Relaxed crystal structures

CoPtGa2Te6 (P-31m), relaxed in r2SCAN+rVV10:
{"group": "P-31m", "cell": {"a": 7.004, "c": 5.919}, "sites": [["Co", "1a", 0, 0, 0], ["Pt", "1b", 0, 0, 0.5], ["Ga", "2d", "1/3", "2/3", 0.5], ["Te", "6k", 0.3258, 0, 0.2447]]}

CoPtGa2Te6 (Pm), relaxed in r2SCAN+rVV10:
{"group": "Pm", "cell": {"a": 6.896, "b": 3.973, "c": 19.284, "beta": 96.78}, "sites": [["Te", "1a", 0.3333, 0, 0], ["Te", "1b", 0.8608, 0.5, 0.0015], ["Co", "1a", 0.0362, 0, 0.0669], ["Pt", "1b", 0.5368, 0.5, 0.0676], ["Te", "1a", 0.7407, 0, 0.1362], ["Te", "1b", 0.2118, 0.5, 0.134], ["Te", "1a", 0.4258, 0, 0.2744], ["Te", "1b", 0.9546, 0.5, 0.2766], ["Co", "1a", 0.13, 0, 0.3431], ["Pt", "1b", 0.6295, 0.5, 0.3426], ["Te", "1a", 0.8331, 0, 0.4106], ["Te", "1b", 0.3057, 0.5, 0.4091], ["Te", "1a", 0.5402, 0, 0.5767], ["Te", "1b", 0.0419, 0.5, 0.5783], ["Ga", "1a", 0.8947, 0, 0.6453], ["Ga", "1b", 0.3985, 0.5, 0.6455], ["Ga", "1a", 0.9363, 0, 0.7719], ["Ga", "1b", 0.4404, 0.5, 0.7723], ["Te", "1a", 0.6279, 0, 0.8406], ["Te", "1b", 0.1273, 0.5, 0.8388]]}

CoPtGa2Te6 (R3), relaxed in r2SCAN+rVV10:
{"group": "R3", "cell": {"a": 6.845, "c": 19.084}, "sites": [["Co", "3a", 0, 0, 0.3333], ["Pt", "3a", 0, 0, 0.6633], ["Ga", "3a", 0, 0, 0.0644], ["Ga", "3a", 0, 0, 0.9331], ["Te", "9b", 0.3749, -0.0084, 0.0796], ["Te", "9b", 0.6132, -0.0163, 0.9172]]}

CoPtGa2Te6 (P-3m1), relaxed in r2SCAN+rVV10:
{"group": "P-3m1", "cell": {"a": 4.009, "c": 37.967}, "sites": [["Ga", "2c", 0, 0, 0.0318], ["Te", "2d", "1/3", "2/3", 0.0656], ["Te", "2d", "2/3", "1/3", 0.1583], ["Ga", "2d", "1/3", "2/3", 0.1919], ["Te", "2d", "1/3", "2/3", 0.2609], ["Co", "2c", 0, 0, 0.2918], ["Te", "2d", "2/3", "1/3", 0.326], ["Te", "2d", "1/3", "2/3", 0.3933], ["Pt", "2c", 0, 0, 0.43], ["Te", "2d", "2/3", "1/3", 0.4658]]}

CoPtGa2Te6 (P21/m), relaxed in r2SCAN+rVV10:
{"group": "P2_1/m", "cell": {"a": 19.875, "b": 3.977, "c": 7.08, "beta": 103.02}, "sites": [["Co", "2e", 0.0685, 0.75, 0.9237], ["Pt", "2e", 0.2138, 0.25, 0.7732], ["Te", "2e", 0.0624, 0.25, 0.1478], ["Te", "2e", 0.0716, 0.25, 0.6915], ["Te", "2e", 0.1983, 0.75, 0.0069], ["Te", "2e", 0.2149, 0.75, 0.5193], ["Ga", "2e", 0.3378, 0.25, 0.9241], ["Te", "2e", 0.4178, 0.75, 0.8472], ["Ga", "2e", 0.3434, 0.75, 0.4875], ["Te", "2e", 0.3917, 0.25, 0.317]]}

CoPtGa2Te6 (P21/m), relaxed in r2SCAN+rVV10:
{"group": "P2_1/m", "cell": {"a": 20.022, "b": 3.977, "c": 6.972, "beta": 96.91}, "sites": [["Co", "2e", 0.0673, 0.75, 0.9101], ["Pt", "2e", 0.2146, 0.25, 0.7269], ["Te", "2e", 0.0599, 0.25, 0.1398], ["Te", "2e", 0.0756, 0.25, 0.6747], ["Te", "2e", 0.1924, 0.75, 0.9626], ["Te", "2e", 0.2249, 0.75, 0.4729], ["Ga", "2e", 0.3341, 0.25, 0.8521], ["Te", "2e", 0.4201, 0.25, 0.5819], ["Ga", "2e", 0.3523, 0.75, 0.4052], ["Te", "2e", 0.3947, 0.75, 0.0622]]}

CoPtGa2Te6 (P21/m), relaxed in r2SCAN+rVV10:
{"group": "P2_1/m", "cell": {"a": 39.779, "b": 3.968, "c": 7.092, "beta": 103.17}, "sites": [["Co", "2e", 0.0338, 0.75, 0.9192], ["Te", "2e", 0.0312, 0.25, 0.1473], ["Te", "2e", 0.0365, 0.25, 0.6926], ["Co", "2e", 0.1019, 0.25, 0.7638], ["Te", "2e", 0.0989, 0.75, 0.9901], ["Te", "2e", 0.1035, 0.75, 0.5311], ["Pt", "2e", 0.1745, 0.75, 0.6159], ["Te", "2e", 0.1667, 0.25, 0.85], ["Te", "2e", 0.175, 0.25, 0.3617], ["Ga", "2e", 0.2365, 0.75, 0.7675], ["Te", "2e", 0.2765, 0.25, 0.6903], ["Ga", "2e", 0.2393, 0.25, 0.3306], ["Te", "2e", 0.2634, 0.75, 0.1603], ["Pt", "2e", 0.539, 0.75, 0.933], ["Te", "2e", 0.5323, 0.25, 0.1732], ["Te", "2e", 0.5402, 0.25, 0.681], ["Ga", "2e", 0.6011, 0.75, 0.0798], ["Te", "2e", 0.6413, 0.25, 1.0054], ["Ga", "2e", 0.6044, 0.25, 0.646], ["Te", "2e", 0.6278, 0.75, 0.4728]]}

CoPtGa2Te6 (P2/m), relaxed in r2SCAN+rVV10:
{"group": "P2/m", "cell": {"a": 6.887, "b": 3.965, "c": 76.827, "beta": 89.78}, "sites": [["Te", "2m", 0.3219, 0, 0.0173], ["Te", "2n", 0.8499, 0.5, 0.0177], ["Co", "2m", 0.0023, 0, 0.0343], ["Pt", "2n", 0.5022, 0.5, 0.0343], ["Te", "2m", 0.6828, 0, 0.0514], ["Te", "2n", 0.1548, 0.5, 0.051], ["Te", "2m", 0.3233, 0, 0.086], ["Te", "2n", 0.8512, 0.5, 0.0864], ["Co", "2m", 0.004, 0, 0.1031], ["Pt", "2n", 0.5039, 0.5, 0.1031], ["Te", "2m", 0.6846, 0, 0.1202], ["Te", "2n", 0.1567, 0.5, 0.1197], ["Te", "2m", 0.3252, 0, 0.1547], ["Te", "2n", 0.8531, 0.5, 0.1552], ["Co", "2m", 0.0057, 0, 0.1717], ["Pt", "2n", 0.5057, 0.5, 0.1718], ["Te", "2m", 0.6863, 0, 0.189], ["Te", "2n", 0.1582, 0.5, 0.1884], ["Te", "2m", 0.3261, 0, 0.2235], ["Te", "2n", 0.8542, 0.5, 0.224], ["Co", "2m", 0.0064, 0, 0.2406], ["Pt", "2n", 0.5063, 0.5, 0.2405], ["Te", "2m", 0.6869, 0, 0.2576], ["Te", "2n", 0.1595, 0.5, 0.2571], ["Te", "2m", 0.3402, 0, 0.2992], ["Te", "2n", 0.8407, 0.5, 0.2995], ["Ga", "2m", 0.6713, 0, 0.3164], ["Ga", "2n", 0.1741, 0.5, 0.3163], ["Ga", "2m", 0.6712, 0, 0.3479], ["Ga", "2n", 0.1725, 0.5, 0.3479], ["Te", "2m", 0.338, 0, 0.3649], ["Te", "2n", 0.8383, 0.5, 0.3648], ["Te", "2m", 0.6701, 0, 0.4113], ["Te", "2n", 0.17, 0.5, 0.4113], ["Ga", "2m", 0.3364, 0, 0.4282], ["Ga", "2n", 0.8363, 0.5, 0.4282], ["Ga", "2m", 0.3353, 0, 0.4598], ["Ga", "2n", 0.8352, 0.5, 0.4598], ["Te", "2m", 0.6675, 0, 0.4767], ["Te", "2n", 0.1675, 0.5, 0.4767]]}

PtGa2Te4 (P21/m), relaxed in r2SCAN+rVV10:
{"group": "P2_1/m", "cell": {"a": 14.085, "b": 4.052, "c": 7.073, "beta": 94.26}, "sites": [["Pt", "2e", 0.1065, 0.75, 0.8988], ["Te", "2e", 0.0896, 0.25, 0.143], ["Te", "2e", 0.1088, 0.25, 0.6479], ["Ga", "2e", 0.2772, 0.75, 0.9938], ["Te", "2e", 0.387, 0.25, 0.8871], ["Ga", "2e", 0.2859, 0.25, 0.5575], ["Te", "2e", 0.3495, 0.75, 0.3664]]}

CoPtGa2Te6 (P21/m), relaxed in r2SCAN+rVV10:
{"group": "P2_1/m", "cell": {"a": 77.491, "b": 3.987, "c": 6.919, "beta": 93.5}, "sites": [["Te", "2e", 0.018, 0.25, 0.5947], ["Te", "2e", 0.0179, 0.75, 0.0943], ["Co", "2e", 0.0334, 0.25, 0.272], ["Co", "2e", 0.0334, 0.75, 0.7722], ["Te", "2e", 0.0487, 0.25, 0.9492], ["Te", "2e", 0.0487, 0.75, 0.4488], ["Te", "2e", 0.0846, 0.25, 0.6427], ["Te", "2e", 0.0846, 0.75, 0.1443], ["Co", "2e", 0.1005, 0.25, 0.3211], ["Co", "2e", 0.1004, 0.75, 0.8205], ["Te", "2e", 0.115, 0.25, 0.9967], ["Te", "2e", 0.1155, 0.75, 0.4986], ["Pt", "2e", 0.2443, 0.75, 0.9493], ["Te", "2e", 0.2408, 0.25, 0.2004], ["Te", "2e", 0.245, 0.25, 0.6923], ["Ga", "2e", 0.2754, 0.75, 0.0389], ["Te", "2e", 0.2957, 0.25, 0.9297], ["Ga", "2e", 0.2772, 0.25, 0.6007], ["Te", "2e", 0.2893, 0.75, 0.408], ["Pt", "2e", 0.2052, 0.25, 0.1608], ["Te", "2e", 0.2087, 0.75, 0.9098], ["Te", "2e", 0.2043, 0.75, 0.4178], ["Ga", "2e", 0.1742, 0.25, 0.0698], ["Te", "2e", 0.1538, 0.75, 0.1781], ["Ga", "2e", 0.1721, 0.75, 0.5086], ["Te", "2e", 0.1599, 0.25, 0.7016], ["Pt", "2e", 0.4278, 0.75, 0.9125], ["Te", "2e", 0.4243, 0.25, 0.1636], ["Te", "2e", 0.4285, 0.25, 0.6556], ["Ga", "2e", 0.4589, 0.75, 0.0021], ["Te", "2e", 0.4792, 0.25, 0.8931], ["Ga", "2e", 0.4607, 0.25, 0.5641], ["Te", "2e", 0.4728, 0.75, 0.3712], ["Pt", "2e", 0.3887, 0.25, 0.124], ["Te", "2e", 0.3922, 0.75, 0.873], ["Te", "2e", 0.388, 0.75, 0.381], ["Ga", "2e", 0.3576, 0.25, 0.0345], ["Te", "2e", 0.3373, 0.75, 0.1435], ["Ga", "2e", 0.3558, 0.75, 0.4725], ["Te", "2e", 0.3437, 0.25, 0.6653]]}

CoPtGa2Te6 (P21/m), relaxed in r2SCAN:
{"group": "P2_1/m", "cell": {"a": 20.365, "b": 4.002, "c": 7.119, "beta": 102.08}, "sites": [["Co", "2e", 0.068, 0.75, 0.9266], ["Pt", "2e", 0.2124, 0.25, 0.7786], ["Te", "2e", 0.0597, 0.25, 0.1469], ["Te", "2e", 0.0738, 0.25, 0.6979], ["Te", "2e", 0.1948, 0.75, 0.0088], ["Te", "2e", 0.2151, 0.75, 0.5272], ["Ga", "2e", 0.3333, 0.25, 0.9251], ["Te", "2e", 0.4119, 0.75, 0.8472], ["Ga", "2e", 0.3407, 0.75, 0.4908], ["Te", "2e", 0.3859, 0.25, 0.3157]]}

CoPtGa2Te6 (C2/m), relaxed in r2SCAN+rVV10:
{"group": "C2/m", "cell": {"a": 20.446, "b": 3.986, "c": 15.889, "beta": 124.82}, "sites": [["Co", "4i", 0.1705, 0, 0.2159], ["Pt", "4i", 0.4384, 0, 0.0991], ["Ga", "4i", 0.1218, 0, 0.7216], ["Ga", "4i", 0.4631, 0, 0.7105], ["Te", "4i", 0.0247, 0, 0.1064], ["Te", "4i", 0.0351, 0, 0.3994], ["Te", "4i", 0.1536, 0, 0.9071], ["Te", "4i", 0.3174, 0, 0.6673], ["Te", "4i", 0.327, 0, 0.333], ["Te", "4i", 0.328, 0, 0.8873]]}
